Relaxed surfaces of SbTe2 (C2/m)

Miller indices refer to the conventional cell with roughly a = 16.9 Å, b = 4.4 Å, c = 6.3 Å, beta = 111.8°. A slab's termination, or an adsorbate's site, needn't be the most stable one. Unless it was free, the lattice is the bulk crystal's, which may come from another functional.

A (001) slab (6 Sb and 12 Te atoms), relaxed in r2SCAN+D4:
18
Lattice="4.354 0 0 2.177 8.4274 0 0 0 29.5513" pbc="T T F"
Te 2.177 6.596 7.096
Te 2.177 1.568 7.808
Sb 4.354 4.874 8.492
Sb 2.177 8.362 9.246
Te 2.177 3.269 9.988
Te 4.354 6.641 10.637
Te 4.354 0.429 13.014
Te 2.177 3.885 13.657
Sb 4.354 7.158 14.433
Sb 4.354 2.26 15.118
Te 2.177 5.533 15.895
Te 2.177 0.562 16.537
Te 4.354 2.778 18.914
Te 2.177 6.15 19.563
Sb 2.177 1.056 20.305
Sb 4.354 4.545 21.06
Te 2.177 7.85 21.743
Te 2.177 2.823 22.455

A (311) slab (10 Sb and 20 Te atoms), relaxed in r2SCAN+D4:
30
Lattice="7.6816 0 0 1.1187 10.603 0 0 0 25.7405" pbc="T T F"
Te 2.465 1.191 7.1
Te 3.995 7.656 7.284
Sb 4.522 3.907 7.772
Te 6.259 6.168 7.835
Sb 5.836 10.345 7.8
Te 6.552 2.043 7.856
Te 1.169 9.385 9.731
Te 1.453 5.322 9.921
Sb 1.664 1.269 9.961
Sb 3.362 7.677 10.151
Te 3.699 3.781 10.515
Te 5.097 10.318 10.582
Te 6.424 7.003 12.427
Te 6.736 2.928 12.631
Sb 8.204 9.483 12.783
Sb 0.921 5.376 12.958
Te 1.271 1.328 13.109
Te 2.702 7.856 13.314
Te 4.308 0.475 15.225
Te 4.028 4.541 15.158
Sb 5.763 7.181 15.589
Sb 6.343 2.986 15.779
Te 7.673 9.537 15.82
Te 7.956 5.473 16.01
Te 1.455 2.212 17.885
Sb 3.29 4.514 17.941
Te 2.867 8.69 17.906
Sb 3.485 0.348 17.969
Te 5.13 7.203 18.456
Te 5.542 3.064 18.641

A (310) slab (10 Sb and 20 Te atoms), relaxed in r2SCAN+D4:
30
Lattice="6.3284 0 0 -3.1356 10.1904 0 0 0 28.5483" pbc="T T F"
Te 3.325 9.447 7.221
Te 4.483 2.913 7.305
Sb 2.627 6.681 7.618
Sb 3.894 0.153 7.726
Te 1.798 3.354 7.817
Te -0.094 7.062 8.038
Te 3.139 6.646 10.448
Te 4.325 0.121 10.561
Sb 2.452 3.509 10.641
Sb 0.428 7.231 11.002
Te 1.691 0.66 11.232
Te -0.133 4.293 11.39
Te 3.271 3.87 13.828
Te 1.386 7.558 13.954
Sb 2.628 0.928 14.181
Sb 0.622 4.529 14.367
Te -1.271 8.089 14.594
Te -0.021 1.586 14.72
Te 3.383 1.163 17.158
Te 1.559 4.796 17.317
Sb -0.313 8.416 17.547
Sb 0.798 1.947 17.907
Te -1.075 5.335 17.988
Te 3.304 9.001 18.1
Te 0.209 8.585 20.51
Te 1.452 2.102 20.731
Sb -0.644 5.303 20.823
Sb -2.512 8.966 20.931
Te 5.095 2.544 21.243
Te 3.118 6.2 21.327

A (31-2) slab (10 Sb and 20 Te atoms), relaxed in r2SCAN+D4:
30
Lattice="8.7248 0 0 -4.4887 9.7842 0 0 0 28.0876" pbc="T T F"
Te -0.571 9.683 7.075
Te -1.801 5.826 7.86
Sb 5.284 1.996 8.514
Sb -0.464 7.962 9.222
Te 2.958 3.241 9.696
Te -1.441 4.303 10.121
Te -2.79 9.133 10.406
Te 5.868 0.537 10.776
Sb 4.817 5.483 11.109
Sb 3.276 1.636 11.99
Te 1.902 6.669 12.203
Te -2.555 7.641 12.732
Te 0.56 2.78 12.873
Te 4.796 3.848 13.388
Sb 3.445 8.818 13.653
Sb 2.163 5.035 14.435
Te 5.301 0.221 14.7
Te 0.812 1.288 15.214
Te -0.561 6.212 15.355
Te 3.707 7.183 15.885
Sb 6.821 2.433 16.098
Sb 0.792 8.37 16.979
Te 4.229 3.531 17.312
Te -0.326 4.72 17.682
Te -1.675 9.55 17.967
Te 7.14 0.827 18.392
Sb -2.652 5.891 18.865
Sb 4.814 2.072 19.573
Te -1.315 8.027 20.227
Te 6.18 4.17 21.013

A (11-1) slab (8 Sb and 16 Te atoms), relaxed in r2SCAN+D4:
24
Lattice="7.6816 0 0 -3.8172 7.8224 0 0 0 27.9584" pbc="T T F"
Sb 4.282 5.15 7.379
Te 5.238 0.203 7.939
Te 2.618 3.107 8.508
Te -1.123 4.289 8.625
Te 3.774 7.283 9.178
Sb 4.869 2.233 9.971
Sb 1.813 5.324 10.792
Te 2.817 0.367 11.515
Te 0.135 3.259 12.111
Te 4.033 4.486 12.28
Te 1.319 7.41 12.815
Sb 2.36 2.449 13.622
Sb -0.686 5.403 14.337
Te 0.355 0.442 15.143
Te 5.323 3.366 15.678
Te 1.539 4.593 15.848
Te -1.143 7.485 16.444
Sb -0.139 2.528 17.167
Sb 4.486 5.619 17.987
Te 5.582 0.569 18.78
Te 2.798 3.563 19.333
Te -0.944 4.746 19.451
Te -3.564 7.649 20.019
Sb 5.074 2.702 20.579

A (31-1) slab (10 Sb and 20 Te atoms), relaxed in r2SCAN+D4:
30
Lattice="7.6816 0 0 1.3964 8.6124 0 0 0 30.1428" pbc="T T F"
Te 2.394 3.582 7.149
Te 5.329 0.732 7.713
Sb 1.725 6.149 8.302
Sb 4.549 3.239 8.819
Te 7.533 0.761 9.355
Te 3.946 6.424 9.918
Te 7.761 5.224 10.486
Te 2.968 2.285 11.016
Sb 7.196 8.233 11.391
Sb 2.356 5.199 12.162
Te 5.162 2.287 12.727
Te 1.596 7.915 13.25
Te 5.28 6.793 13.637
Te 8.131 3.76 14.168
Sb 3.254 0.93 14.784
Sb 7.452 6.574 15.359
Te 2.574 3.743 15.974
Te 5.425 0.711 16.506
Te 2.824 8.202 16.893
Te 5.543 5.216 17.416
Sb 0.668 2.305 17.981
Sb 4.905 7.883 18.751
Te 7.737 5.218 19.127
Te 2.944 2.28 19.656
Te 6.759 1.08 20.225
Te 3.172 6.743 20.788
Sb 6.156 4.264 21.324
Sb 1.298 1.355 21.841
Te 5.376 6.772 22.429
Te 8.312 3.922 22.994

A (11-3) slab (12 Sb and 24 Te atoms), relaxed in r2SCAN+D4:
36
Lattice="8.7041 0 0 -3.1573 13.4127 0 0 0 25.7679" pbc="T T F"
Te -1.429 11.082 7.123
Te 3.456 9.902 7.247
Sb -0.287 8.489 7.55
Te 2.885 1.562 8.946
Te 7.851 0.196 9.031
Sb 5.484 10.573 9.238
Sb 0.873 12.189 9.201
Te 1.823 9.166 9.34
Te 6.544 7.748 9.384
Te 3.964 5.383 10.806
Sb 5.141 2.591 10.921
Te 0.231 3.992 10.867
Sb 1.194 1.03 11.101
Te 2.982 12.972 11.106
Te -0.865 11.625 11.294
Te 5.025 9.103 12.701
Sb 6.2 6.31 12.792
Te 1.266 7.713 12.819
Te 7.235 3.36 12.949
Sb 2.3 4.763 12.976
Te 3.475 1.971 13.067
Te -2.496 12.861 14.474
Sb -1.397 10.043 14.667
Te 2.361 11.514 14.662
Sb 3.36 8.482 14.847
Te -0.434 7.081 14.901
Te 4.536 5.691 14.962
Te 6.677 1.907 16.428
Te 1.957 3.325 16.384
Sb 3.017 0.501 16.53
Sb 4.47 12.297 16.567
Te 0.65 10.878 16.737
Te 5.616 9.511 16.822
Sb 0.083 2.585 18.218
Te 5.045 1.171 18.521
Te -1.931 13.404 18.645

A (71-2) slab (24 Sb and 48 Te atoms), relaxed in r2SCAN+D4 with the first 36 atoms held:
72
Lattice="10.7647 0 0 3.9522 20.2421 0 0 0 26.4679" pbc="T T F"
Te 5.545 7.399 11.097
Te 12.904 17.52 11.097
Sb 7.585 0.059 11.171
Te 1.17 3.652 11.176
Sb 4.178 10.18 11.171
Te 8.529 13.773 11.176
Te 6.271 2.845 11.336
Sb 10.621 6.438 11.34
Te 2.864 12.966 11.336
Sb 7.215 16.559 11.34
Te 9.254 9.219 11.415
Te 5.848 19.34 11.415
Sb 4.063 1.683 13.15
Te 2.023 9.024 13.075
Sb 11.421 11.804 13.15
Te 9.382 19.145 13.075
Te 8.413 5.276 13.154
Te 5.007 15.397 13.154
Te 2.748 4.47 13.314
Sb 7.099 8.062 13.318
Te 10.107 14.591 13.314
Sb 3.692 18.183 13.318
Te 9.138 0.722 13.393
Te 5.732 10.843 13.393
Te 1.907 0.527 15.053
Sb 11.305 3.308 15.128
Te 4.891 6.9 15.132
Te 9.266 10.648 15.053
Sb 7.899 13.429 15.128
Te 12.249 17.021 15.132
Te 9.991 6.094 15.292
Sb 3.576 9.686 15.296
Te 6.585 16.215 15.292
Sb 10.935 19.807 15.296
Te 5.616 2.346 15.371
Te 12.974 12.467 15.371
Te 9.256 14.423 7.029
Te 1.587 3.571 7.088
Sb 11.037 6.046 7.317
Sb 7.609 16.816 7.347
Te 6.455 20.195 7.433
Te 12.507 12.559 8.85
Te 4.338 1.291 9.132
Te 2.023 7.301 9.104
Te 5.681 15.755 9.139
Sb 4.245 19.217 9.103
Te 9.019 5.492 9.249
Te 6.199 11.315 9.238
Sb 3.326 3.893 9.257
Sb 7.37 8.841 9.294
Te 9.615 1.353 9.364
Te 11.509 9.922 9.419
Sb 10.478 14.999 9.412
Te 9.313 17.744 9.352
Te 14.369 20.066 17.049
Te 12.311 8.392 17.104
Te 5.8 12.243 17.116
Sb 4.635 14.988 17.056
Sb 3.791 0.905 17.174
Te 2.142 4.253 17.219
Sb 7.835 5.853 17.211
Te 8.915 18.672 17.229
Te 6.823 8.455 17.336
Te 9.432 14.232 17.329
Te 9.138 2.445 17.364
Sb 10.869 10.77 17.365
Te 13.371 17.428 17.618
Te 8.659 9.793 19.035
Sb 7.505 13.172 19.12
Sb 10.889 3.699 19.151
Te 9.574 6.175 19.38
Te 5.858 15.565 19.439

A (11-2) slab (10 Sb and 20 Te atoms), relaxed in r2SCAN+D4:
30
Lattice="8.7041 0 0 4.4578 9.7983 0 0 0 26.7516" pbc="T T F"
Sb 7.298 4.262 7.368
Te 11.065 5.722 7.375
Te 6.165 6.889 7.473
Te 5.446 3.171 9.047
Te 9.408 4.571 9.252
Sb 4.385 5.972 9.46
Sb 8.476 7.567 9.714
Te 12.304 8.988 9.858
Te 2.861 0.547 10.041
Te 6.755 6.598 11.673
Te 10.576 7.918 11.737
Sb 5.637 9.365 12.05
Sb 5.119 1.159 12.155
Te 8.913 2.53 12.423
Te 3.966 3.873 12.571
Te 3.445 0.149 14.18
Te 7.203 1.492 14.329
Sb 2.292 2.863 14.596
Sb 6.233 4.455 14.702
Te 9.997 5.902 15.015
Te 5.114 7.222 15.079
Te 4.551 3.475 16.711
Te 8.27 4.832 16.893
Sb 3.393 6.254 17.038
Sb 7.484 7.848 17.292
Te 11.165 9.25 17.5
Te 1.965 0.851 17.705
Te 5.704 6.932 19.278
Te 9.508 8.098 19.377
Sb 4.571 9.559 19.383

A (110) slab (8 Sb and 16 Te atoms), relaxed in r2SCAN+D4:
24
Lattice="6.3284 0 0 -3.1356 8.1197 0 0 0 29.7653" pbc="T T F"
Sb 5.079 2.287 7.332
Te 2.493 3.207 7.492
Te -2.269 7.12 8.505
Te 1.421 7.94 8.652
Te -0.374 3.819 9.569
Sb 3.288 4.711 9.92
Sb 5.481 1.11 11.393
Te 2.841 1.955 11.759
Te -1.946 5.925 12.648
Te 1.739 6.739 12.843
Te -0.028 2.643 13.835
Sb 3.638 3.447 14.186
Sb 5.883 0.003 15.58
Te 3.22 0.807 15.931
Te -1.681 4.831 16.922
Te 2.003 5.644 17.117
Te 0.352 1.495 18.007
Sb 4.041 2.34 18.372
Sb 3.098 6.859 19.845
Te 0.431 7.751 20.196
Te -1.364 3.63 21.114
Te 2.327 4.45 21.26
Te 0.7 0.243 22.273
Sb 4.442 1.163 22.433

A (71-1) slab (10 Sb and 20 Te atoms), relaxed in r2SCAN+D4 with the first 12 atoms held:
30
Lattice="7.6816 0 0 -3.5394 13.3169 0 0 0 25.0901" pbc="T T F"
Te 0.235 11.654 10.853
Te 6.204 3.559 11.002
Sb 0.917 8.661 11.277
Sb 6.812 0.555 11.354
Te 1.525 5.657 11.629
Te 3.954 10.879 11.778
Te 1.307 1.24 12.96
Te 3.736 6.462 13.109
Sb -1.551 11.564 13.384
Sb 4.344 3.458 13.461
Te -0.943 8.56 13.736
Te 5.025 0.465 13.885
Sb 0.212 7.382 7.555
Te 0.808 4.591 7.776
Te 2.482 8.479 8.635
Te 1.021 0.848 8.94
Sb 3.087 5.008 9.288
Sb -2.089 11.354 9.388
Te 3.64 2.276 9.8
Te -1.371 7.819 9.897
Te 1.725 9.714 14.778
Te 6.531 4.185 15.083
Sb 2.131 6.582 15.484
Sb 7.118 0.601 15.673
Te 4.259 11.132 15.687
Te 2.576 3.662 16.175
Te 0.136 11.096 16.71
Te 4.246 7.298 17.126
Sb 4.919 4.548 17.381
Te 1.781 12.91 17.856

A (91-1) slab (14 Sb and 28 Te atoms), relaxed in r2SCAN+D4 with the first 15 atoms held:
42
Lattice="7.6816 0 0 1.6742 16.3562 0 0 0 26.1151" pbc="T T F"
Te 6.521 3.778 11.096
Sb 1.876 6.042 11.307
Sb 7.202 0.864 11.902
Te 2.557 3.128 12.113
Te 6.482 12.126 12.287
Te 1.802 14.286 12.638
Te 4.053 6.928 12.811
Sb 7.09 9.192 13.022
Sb 4.734 4.014 13.618
Te 7.771 6.278 13.829
Te 4.014 15.276 14.002
Te 5.342 1.08 14.353
Te 1.585 10.078 14.527
Sb 4.622 12.342 14.738
Sb 2.266 7.164 15.333
Te 5.677 2.303 7.004
Te 5.123 14.438 7.43
Te 1.222 6.13 7.844
Sb 6.475 12.089 7.936
Sb 7.844 16.122 8
Te 1.071 8.826 8.239
Te 1.51 12.658 8.422
Te 3.828 5.877 8.863
Te 1.051 0.562 9.231
Sb 4.308 2.955 9.492
Sb 3.389 14.248 9.952
Te 5.006 11.13 10.203
Te 6.561 16.316 10.564
Te 1.705 9.115 10.928
Te 5.349 9.498 15.599
Te 7.558 2.218 15.666
Te 6.875 13.533 15.927
Te 2.706 4.166 16.089
Sb 2.186 15.504 16.475
Sb 7.747 10.013 17.022
Te 3.033 12.779 17.315
Sb 5.066 1.71 17.38
Te 8.368 7.469 17.816
Te 2.468 0.142 18.261
Te 4.298 4.316 18.341
Sb 5.562 14.051 18.369
Te 7.944 16.054 18.981

A (91-1) slab (20 Sb and 40 Te atoms), relaxed in r2SCAN+D4 with the first 16 atoms held:
60
Lattice="7.6816 0 0 1.6742 16.3562 0 0 0 31.2616" pbc="T T F"
Sb 4.734 4.014 13.618
Te 7.771 6.278 13.829
Te 4.014 15.276 14.002
Te 5.342 1.08 14.353
Te 1.585 10.078 14.527
Sb 4.622 12.342 14.738
Sb 2.266 7.164 15.333
Te 5.303 9.428 15.544
Te 7.553 2.07 15.718
Te 2.874 4.23 16.069
Te 6.798 13.228 16.242
Sb 2.154 15.493 16.453
Sb 7.48 10.314 17.049
Te 2.835 12.578 17.26
Te 5.085 5.22 17.433
Te 8.088 7.381 17.784
Te 5.191 2.151 7.013
Te 5.063 14.379 7.31
Te 1.093 6.058 7.918
Sb 6.382 12.042 7.996
Sb 7.576 16.03 8.026
Te 1.072 8.769 8.231
Te 1.419 12.675 8.4
Te 3.71 5.697 8.831
Te 0.871 0.62 9.146
Sb 3.954 2.804 9.554
Sb 3.276 14.332 9.89
Te 5.002 11.324 10.389
Te 6.41 16.213 10.646
Te 6.261 3.745 10.926
Te 1.719 9.119 10.907
Sb 1.916 6.026 11.387
Sb 7.081 0.924 11.812
Te 2.386 3.165 12.355
Te 6.698 12.203 12.375
Te 1.813 14.338 12.568
Te 4.113 6.897 12.89
Sb 7.13 9.217 12.955
Te 4.408 16.334 17.865
Sb 5.692 2.303 18.151
Sb 5.019 13.542 18.726
Te 8.102 15.719 18.997
Te 2.503 8.36 19.302
Te 5.592 10.425 19.261
Te 7.906 3.195 19.682
Sb 3.181 5.357 20.043
Sb 0.889 0.174 20.633
Te 3.995 2.551 20.778
Te 7.646 11.416 20.872
Te 5.361 6.667 21.248
Te 2.926 13.58 21.204
Sb 8.387 8.433 21.697
Sb 6.399 3.179 22.134
Te 1.618 5.675 22.539
Sb 5.114 10.878 22.451
Te 7.041 0.613 23.014
Te 4.601 13.498 23.407
Te 2.529 9.463 23.591
Sb 4.084 7.09 23.709
Te 6.33 9.157 24.289
